Relaxed structures: Pnma YScO3(001) on Fm-3m K2Te(110)

1 cell of YScO3(001) on 1 of K2Te(110), with [100] along [1-10]; the film is strained by +3.1% and +0.6% in the plane and −1.3% along its normal. The learned potential PET-MAD placed the film on the substrate, for up to three pairs of terminations. DFT then relaxed up to 6 Å on each side of the interface, with the rest of the substrate held and the rest of the film rigid, and the same atoms of each slab alone.

The interface (14 K, 42 O, 14 Sc, 7 Te and 14 Y atoms), relaxed in r2SCAN+rVV10:
91
Lattice="5.7496 0 0 0 8.1311 0 0 0 50.4" pbc="T T F"
K 2.869 1.867 6.705
K 2.871 6.262 6.701
Te 5.744 8.13 6.771
Te 2.869 4.066 9.442
K 5.747 2.044 9.537
K 5.747 6.087 9.539
Te 0 0 12.365
K 2.875 2.033 12.365
K 2.875 6.098 12.365
K 0 2.033 15.239
Te 2.875 4.066 15.239
K 0 6.098 15.239
Te 0 0 18.114
K 2.875 2.033 18.114
K 2.875 6.098 18.114
Te 2.878 4.064 20.907
K 0.009 2.029 21.002
K 0.012 6.1 21
K 2.911 1.977 23.687
K 2.919 6.122 23.713
Te 0.016 8.125 23.935
O 2.705 1.868 26.188
O 2.709 6.425 26.194
O 4.375 4.151 26.347
Y 1.61 0.077 26.827
Sc 4.565 2.149 26.949
Sc 4.572 6.156 26.937
Y 2.242 4.152 27.165
O 5.052 0.089 27.514
O 0.635 2.701 27.981
O 0.641 5.61 27.978
O 3.591 2.69 28.635
O 3.598 5.624 28.637
O 2.188 0.086 28.939
Y 5.112 4.156 29.449
Sc 1.815 2.107 29.614
Sc 1.818 6.193 29.614
Y 4.365 0.081 29.714
O 1.531 4.152 30.271
O 0.098 1.524 30.628
O 0.099 6.773 30.628
O 2.967 1.55 31.252
O 2.967 6.751 31.251
O 4.393 4.151 31.577
Y 1.476 0.085 32.141
Sc 4.721 2.118 32.268
Sc 4.72 6.183 32.268
Y 2.216 4.15 32.397
O 5.047 0.085 32.959
O 0.723 2.686 33.286
O 0.724 5.615 33.286
O 3.598 2.687 33.923
O 3.598 5.614 33.923
O 2.173 0.085 34.251
Y 5.09 4.15 34.812
Sc 1.845 2.119 34.941
Sc 1.846 6.181 34.941
Y 4.35 0.085 35.069
O 1.518 4.151 35.632
O 0.091 1.55 35.958
O 0.093 6.752 35.958
O 2.967 1.55 36.596
O 2.967 6.751 36.596
O 4.393 4.151 36.922
Y 1.476 0.085 37.486
Sc 4.721 2.118 37.613
Sc 4.72 6.183 37.613
Y 2.216 4.15 37.742
O 5.047 0.085 38.304
O 0.723 2.686 38.631
O 0.724 5.615 38.631
O 3.594 2.732 39.245
O 3.595 5.573 39.245
O 2.184 0.085 39.587
Y 5.099 4.153 40.15
Sc 1.887 2.097 40.269
Sc 1.885 6.202 40.27
Y 4.353 0.08 40.47
O 1.505 4.15 40.941
O 0.085 1.63 41.205
O 0.079 6.656 41.203
O 3.062 1.532 41.888
O 3.057 6.765 41.891
O 4.351 4.149 42.631
Y 1.553 0.088 42.892
Sc 4.946 2.072 42.933
Sc 4.946 6.228 42.939
Y 2.042 4.151 43.011
O 5.075 0.084 43.398
O 1.05 2.327 43.7
O 1.047 5.969 43.705

The strained slab of Pnma YScO3(001) alone (42 O, 14 Sc and 14 Y atoms), relaxed in r2SCAN+rVV10:
70
Lattice="5.7496 0 0 0 8.1311 0 0 0 30.72" pbc="T T F"
O 2.659 1.898 6.61
O 2.659 6.402 6.61
O 4.366 4.15 6.909
Y 1.652 0.084 7.286
Sc 4.506 2.163 7.38
Y 2.154 4.15 7.401
Sc 4.506 6.137 7.381
O 5.093 0.085 7.693
O 0.634 2.698 8.398
O 0.634 5.602 8.398
O 3.62 2.601 9.108
O 3.62 5.699 9.108
O 2.192 0.085 9.353
Y 5.096 4.15 9.842
Sc 1.809 2.136 10.029
Sc 1.809 6.164 10.029
Y 4.341 0.085 10.151
O 1.514 4.15 10.704
O 0.099 1.51 11.046
O 0.1 6.791 11.045
O 2.969 1.55 11.669
O 2.969 6.75 11.669
O 4.396 4.15 11.995
Y 1.478 0.084 12.558
Sc 4.723 2.118 12.686
Sc 4.722 6.183 12.685
Y 2.218 4.15 12.814
O 5.05 0.085 13.376
O 0.726 2.686 13.703
O 0.726 5.615 13.703
O 3.6 2.687 14.341
O 3.601 5.614 14.341
O 2.175 0.085 14.668
Y 5.093 4.15 15.23
Sc 1.848 2.119 15.359
Sc 1.848 6.181 15.359
Y 4.352 0.084 15.486
O 1.521 4.15 16.049
O 0.093 1.55 16.375
O 0.096 6.751 16.375
O 2.969 1.55 17.014
O 2.969 6.75 17.014
O 4.396 4.15 17.34
Y 1.478 0.084 17.903
Sc 4.723 2.118 18.031
Sc 4.722 6.183 18.03
Y 2.218 4.15 18.16
O 5.05 0.085 18.721
O 0.726 2.686 19.049
O 0.726 5.615 19.048
O 3.597 2.732 19.663
O 3.597 5.573 19.663
O 2.187 0.085 20.004
Y 5.101 4.153 20.568
Sc 1.889 2.097 20.687
Sc 1.888 6.201 20.688
Y 4.355 0.08 20.887
O 1.508 4.15 21.359
O 0.087 1.629 21.622
O 0.082 6.656 21.62
O 3.065 1.532 22.306
O 3.059 6.765 22.309
O 4.353 4.149 23.048
Y 1.556 0.087 23.31
Sc 4.948 2.071 23.351
Y 2.045 4.151 23.429
Sc 4.948 6.227 23.357
O 5.078 0.084 23.816
O 1.053 2.327 24.118
O 1.05 5.968 24.122
